Relaxed structures: Pmn21 Ag3PS4(010) on Fm-3m GeTe(111)

2 cells of Ag3PS4(010) on 6 of GeTe(111), with [100] along [1-21]; the film is strained by −2.8% and −3.7% in the plane and +3.8% along its normal. The learned potential PET-MAD placed the film on the substrate, for up to three pairs of terminations. DFT then relaxed up to 6 Å on each side of the interface, with the rest of the substrate held and the rest of the film rigid, and the same atoms of each slab alone.

The interface (48 Ag, 42 Ge, 16 P, 64 S and 42 Te atoms), relaxed in r2SCAN+rVV10:
212
Lattice="0 7.2808 0 -12.6107 0 0 0 0 67.2" pbc="T T F"
Ge -10.495 6.057 7.497
Ge -6.291 6.057 7.497
Ge -2.088 6.057 7.497
Te -10.505 1.146 8.887
Te -6.301 1.146 8.887
Te -2.098 1.146 8.887
Te -12.596 4.823 8.868
Te -8.393 4.823 8.868
Te -4.189 4.823 8.868
Ge -12.603 0.042 10.422
Ge -8.399 0.042 10.422
Ge -4.196 0.042 10.422
Ge -10.504 3.708 10.94
Ge -6.301 3.708 10.94
Ge -2.097 3.708 10.94
Te -12.607 2.41 12.404
Te -8.403 2.41 12.404
Te -4.2 2.41 12.404
Te -10.508 6.015 12.49
Te -6.304 6.015 12.49
Te -2.101 6.015 12.49
Ge -10.509 1.214 14.172
Ge -6.305 1.214 14.172
Ge -2.102 1.214 14.172
Ge -8.407 4.854 14.172
Ge -4.204 4.854 14.172
Ge 0 4.854 14.172
Te -8.407 0 15.888
Te -4.204 0 15.888
Te 0 0 15.888
Te -10.509 3.64 15.888
Te -6.305 3.64 15.888
Te -2.102 3.64 15.888
Ge -8.407 2.427 17.604
Ge -4.204 2.427 17.604
Ge 0 2.427 17.604
Ge -10.509 6.067 17.604
Ge -6.305 6.067 17.604
Ge -2.102 6.067 17.604
Te -10.509 1.214 19.32
Te -6.305 1.214 19.32
Te -2.102 1.214 19.32
Te -8.407 4.854 19.32
Te -4.204 4.854 19.32
Te 0 4.854 19.32
Ge -8.407 0 21.036
Ge -4.204 0 21.036
Ge 0 0 21.036
Ge -10.509 3.64 21.036
Ge -6.305 3.64 21.036
Ge -2.102 3.64 21.036
Te -8.407 2.427 22.752
Te -4.204 2.427 22.752
Te 0 2.427 22.752
Te -10.509 6.067 22.752
Te -6.305 6.067 22.752
Te -2.102 6.067 22.752
Ge -10.509 1.214 24.468
Ge -6.305 1.214 24.468
Ge -2.102 1.214 24.468
Ge -8.407 4.854 24.468
Ge -4.204 4.854 24.468
Ge 0 4.854 24.468
Te -6.27 3.674 26.143
Te -8.393 0.041 26.212
Te -4.184 0.049 26.214
Te -0.016 0.039 26.222
Te -10.513 3.683 26.151
Te -2.127 3.685 26.156
Ge -10.477 6.013 27.674
Ge -6.364 5.986 27.682
Ge -2.063 6.034 27.662
Ge -8.38 2.405 28.123
Ge -0.013 2.391 28.116
Ge -4.219 2.347 28.205
Te -10.5 1.291 29.625
Te -8.315 4.984 29.555
Te -0.041 4.967 29.63
Te -6.339 1.225 29.727
Te -2.075 1.233 29.713
Te -4.269 4.795 29.87
Ge -10.471 3.684 30.854
Ge -2.022 3.616 30.957
Ge -6.45 3.529 31.108
S -10.642 6.493 32.993
S -4.391 6.47 32.985
S -4.318 2.47 33.069
S -10.554 2.553 33.209
Ag -8.035 3.037 33.207
Ag -1.869 3.095 33.468
Ag -2.1 6.082 33.823
Ag -8.375 6.025 33.857
P -4.918 0.817 34.123
P -11.187 0.806 34.171
S -6.977 0.882 34.219
S -0.636 0.896 34.202
Ag -4.516 4.492 34.541
Ag -10.845 4.592 34.627
S -7.103 4.426 35.257
S -0.796 4.491 35.266
S -10.28 0.749 36.025
S -3.987 0.805 35.973
Ag -7.648 0.813 36.646
Ag -1.365 0.812 36.628
S -10.093 4.423 37.008
S -3.795 4.448 36.961
P -8.048 4.448 37.074
P -1.755 4.453 37.082
Ag -5.006 2.288 37.749
Ag -5.01 6.612 37.748
Ag -11.317 2.258 37.754
Ag -11.319 6.575 37.779
S -7.454 2.815 38.156
S -1.149 2.815 38.156
S -7.453 6.089 38.157
S -1.147 6.089 38.157
S -10.609 2.447 40.252
S -4.303 2.447 40.252
S -10.611 6.453 40.253
S -4.306 6.453 40.253
Ag -8.174 2.945 40.634
Ag -1.869 2.945 40.634
Ag -8.17 5.966 40.636
Ag -1.865 5.966 40.636
P -11.211 0.811 41.341
P -4.906 0.811 41.341
S -6.95 0.816 41.422
S -0.644 0.816 41.422
Ag -10.825 4.45 41.722
Ag -4.519 4.45 41.722
S -7.119 4.455 42.357
S -0.814 4.455 42.357
S -10.275 0.813 43.168
S -3.969 0.813 43.168
Ag -7.679 0.814 43.802
Ag -1.373 0.814 43.802
S -10.097 4.454 44.101
S -3.792 4.454 44.101
P -8.055 4.452 44.184
P -1.749 4.452 44.184
Ag -11.323 2.327 44.886
Ag -5.017 2.327 44.886
Ag -11.322 6.583 44.892
Ag -5.017 6.583 44.892
S -7.454 2.815 45.271
S -1.149 2.815 45.271
S -7.453 6.089 45.272
S -1.147 6.089 45.272
S -10.609 2.447 47.368
S -4.303 2.447 47.368
S -10.611 6.453 47.369
S -4.306 6.453 47.369
Ag -8.174 2.945 47.75
Ag -1.869 2.945 47.75
Ag -8.17 5.966 47.752
Ag -1.865 5.966 47.752
P -11.211 0.811 48.457
S -6.95 0.816 48.538
P -4.906 0.811 48.457
S -0.644 0.816 48.538
Ag -10.825 4.45 48.837
Ag -4.519 4.45 48.837
S -7.119 4.455 49.472
S -0.814 4.455 49.472
S -10.275 0.813 50.283
S -3.969 0.813 50.283
Ag -7.679 0.814 50.917
Ag -1.373 0.814 50.917
S -10.097 4.454 51.217
S -3.792 4.454 51.217
P -8.055 4.452 51.299
P -1.749 4.452 51.299
Ag -11.323 2.327 52.002
Ag -5.017 2.327 52.002
Ag -11.322 6.583 52.007
Ag -5.017 6.583 52.007
S -7.454 2.815 52.386
S -1.149 2.815 52.386
S -7.453 6.089 52.388
S -1.147 6.089 52.388
S -10.609 2.447 54.483
S -4.303 2.447 54.483
S -10.611 6.453 54.484
S -4.306 6.453 54.484
Ag -8.167 3.003 54.92
Ag -1.861 3.003 54.92
Ag -8.167 5.914 54.922
Ag -1.862 5.914 54.922
P -11.224 0.81 55.536
P -4.919 0.81 55.536
S -6.96 0.815 55.645
S -0.654 0.815 55.645
Ag -10.787 4.447 56.047
Ag -4.482 4.447 56.047
S -7.134 4.461 56.717
S -0.829 4.461 56.717
S -10.259 0.81 57.359
S -3.954 0.81 57.359
Ag -7.73 0.821 58.071
Ag -1.425 0.821 58.071
S -10.105 4.454 58.483
S -3.799 4.454 58.483
Ag -11.63 2.395 58.636
Ag -5.324 2.395 58.636
P -8.06 4.457 58.589
P -1.755 4.457 58.589
Ag -11.634 6.515 58.645
Ag -5.329 6.515 58.645
S -7.499 2.807 59.669
S -1.193 2.807 59.669
S -7.509 6.109 59.668
S -1.203 6.109 59.668

The strained slab of Pmn21 Ag3PS4(010) alone (48 Ag, 16 P and 64 S atoms), relaxed in r2SCAN+rVV10:
128
Lattice="0 7.2808 0 -12.6107 0 0 0 0 40.32" pbc="T T F"
S -10.669 2.495 6.818
S -4.363 2.495 6.818
S -10.666 6.463 6.817
S -4.36 6.463 6.817
Ag -8.477 2.898 7.826
Ag -2.171 2.898 7.826
Ag -8.475 6.057 7.83
Ag -2.17 6.057 7.83
P -11.21 0.838 7.901
P -4.905 0.838 7.901
S -6.958 0.837 8.015
S -0.653 0.837 8.015
Ag -10.877 4.479 8.387
Ag -4.572 4.479 8.387
S -7.086 4.475 9.123
S -0.781 4.475 9.123
S -10.284 0.838 9.772
S -3.978 0.838 9.772
Ag -7.633 0.832 10.458
Ag -1.328 0.832 10.458
S -10.1 4.476 10.822
S -3.794 4.476 10.822
P -8.057 4.474 10.939
P -1.752 4.474 10.939
Ag -11.301 2.3 11.575
Ag -4.996 2.3 11.575
Ag -11.3 6.656 11.574
Ag -4.995 6.656 11.574
S -7.449 2.836 11.996
S -1.143 2.836 11.996
S -7.447 6.11 11.997
S -1.142 6.11 11.997
S -10.603 2.468 14.093
S -4.298 2.468 14.093
S -10.605 6.474 14.094
S -4.3 6.474 14.094
Ag -8.169 2.967 14.474
Ag -1.863 2.967 14.474
Ag -8.164 5.987 14.477
Ag -1.859 5.987 14.477
P -11.206 0.832 15.181
P -4.9 0.832 15.181
S -6.944 0.837 15.262
S -0.639 0.837 15.262
Ag -10.819 4.471 15.562
Ag -4.514 4.471 15.562
S -7.113 4.476 16.197
S -0.808 4.476 16.197
S -10.269 0.834 17.008
S -3.964 0.834 17.008
Ag -7.673 0.835 17.642
Ag -1.368 0.835 17.642
S -10.091 4.475 17.942
S -3.786 4.475 17.942
P -8.049 4.474 18.024
P -1.744 4.474 18.024
Ag -11.317 2.349 18.727
Ag -5.012 2.349 18.727
Ag -11.316 6.605 18.732
Ag -5.011 6.605 18.732
S -7.449 2.836 19.111
S -1.143 2.836 19.111
S -7.447 6.11 19.113
S -1.142 6.11 19.113
S -10.603 2.468 21.208
S -4.298 2.468 21.208
S -10.605 6.474 21.209
S -4.3 6.474 21.209
Ag -8.169 2.967 21.59
Ag -1.863 2.967 21.59
Ag -8.164 5.987 21.592
Ag -1.859 5.987 21.592
P -11.206 0.832 22.297
P -4.9 0.832 22.297
S -6.944 0.837 22.378
S -0.639 0.837 22.378
Ag -10.819 4.471 22.678
Ag -4.514 4.471 22.678
S -7.113 4.476 23.313
S -0.808 4.476 23.313
S -10.269 0.834 24.123
S -3.964 0.834 24.123
Ag -7.673 0.835 24.758
Ag -1.368 0.835 24.758
S -10.091 4.475 25.057
P -8.049 4.474 25.139
S -3.786 4.475 25.057
P -1.744 4.474 25.139
Ag -11.317 2.349 25.842
Ag -5.012 2.349 25.842
Ag -11.316 6.605 25.848
Ag -5.011 6.605 25.848
S -7.449 2.836 26.227
S -1.143 2.836 26.227
S -7.447 6.11 26.228
S -1.142 6.11 26.228
S -10.603 2.468 28.324
S -4.298 2.468 28.324
S -10.605 6.474 28.324
S -4.3 6.474 28.324
Ag -8.161 3.024 28.761
Ag -1.856 3.024 28.761
Ag -8.162 5.935 28.762
Ag -1.856 5.935 28.762
P -11.218 0.831 29.377
P -4.913 0.831 29.377
S -6.954 0.836 29.486
S -0.649 0.836 29.486
Ag -10.782 4.468 29.887
Ag -4.476 4.468 29.887
S -7.129 4.482 30.558
S -0.823 4.482 30.558
S -10.253 0.832 31.199
S -3.948 0.832 31.199
Ag -7.724 0.842 31.911
Ag -1.419 0.842 31.911
S -10.099 4.475 32.324
S -3.794 4.475 32.324
P -8.055 4.478 32.429
P -1.749 4.478 32.429
Ag -11.624 2.416 32.476
Ag -5.319 2.416 32.476
Ag -11.629 6.536 32.486
Ag -5.323 6.536 32.486
S -7.493 2.828 33.509
S -1.188 2.828 33.509
S -7.503 6.13 33.508
S -1.198 6.13 33.508
